Computed properties of Cu2HgIn2Se5 (Cm)

This crystal was modelled from Cu2CdIn2Se5 (Cm; itself a constructed crystal) by replacing Cd by Hg.

We optimised the atoms and lattice with plane-wave r2SCAN in our DFT code, keeping the symmetry. We then ran the hybrid HSE06 (VASP) on the result. For comparison we relaxed it with PBEsol (our DFT code).

Computing times, on virtual CPUs of a shared AMD EPYC server
Method | k-points | One run
r2SCAN (our DFT code) | 6×5×6 | 3.5 min on 2 CPUs
PBEsol (our DFT code) | 6×5×6 | 2.5 min on 1 CPU
r2SCAN+D3(BJ)-ATM (our DFT code) | 6×5×6 | 3.2 min on 2 CPUs
r2SCAN0 (VASP) | 3×3×3 | not given
HSE06 (VASP) | 3×3×3 | not given
One run is the wall time to compute the 10-atom cell from scratch, at fixed geometry with those k-points, plus any analysis of its bands, orbitals and charges, which differs between methods.

Spin-orbit coupling is left out of the properties listed below, though the crystal holds Hg.

Property | r2SCAN | HSE06 | PBEsol
Band gap (eV) | 0.00 | 0.40 | 0.00
Formation energy (eV/atom) | −0.492 | n/a | −0.360
Volume per atom (Å³) | 25.52 | n/a | 24.97
Bulk modulus (GPa) | 58 | n/a | 60
Shear modulus (GPa) | 21 | n/a | 20
Debye temperature from elasticity (K) | 208 | n/a | 206

It has no band gap in r2SCAN. r2SCAN0 typically makes a semiconductor's gap 0.7 eV too wide. The hybrid r2SCAN0 in the program VASP disagrees on the band gap, giving 1.17 eV.

At 0 K, PBEsol finds no imaginary vibration at the zone centre.

data_Cu2HgIn2Se5
_symmetry_space_group_name_H-M 'Cm'
_symmetry_Int_Tables_number 8
_cell_length_a 21.672
_cell_length_b 4.162
_cell_length_c 5.873
_cell_angle_alpha 90
_cell_angle_beta 105.56
_cell_angle_gamma 90
loop_
_atom_site_label
_atom_site_fract_x
_atom_site_fract_y
_atom_site_fract_z
Cu1 0.9998 0 0.004
Cu2 0.1909 0 0.2017
Se1 0.0948 0 0.337
Se2 0.2868 0 0.5334
Se3 0.4994 0 0.7991
Se4 0.6944 0 0.991
Se5 0.9023 0 0.1336
Hg1 0.4023 0 0.4214
In1 0.5952 0 0.6122
In2 0.7931 0 0.8154

In has 4 Se at 2.59 to 2.65 Å; Cu has 4 Se at 2.40 to 2.44 Å; Hg has 4 Se at 2.62 to 2.75 Å.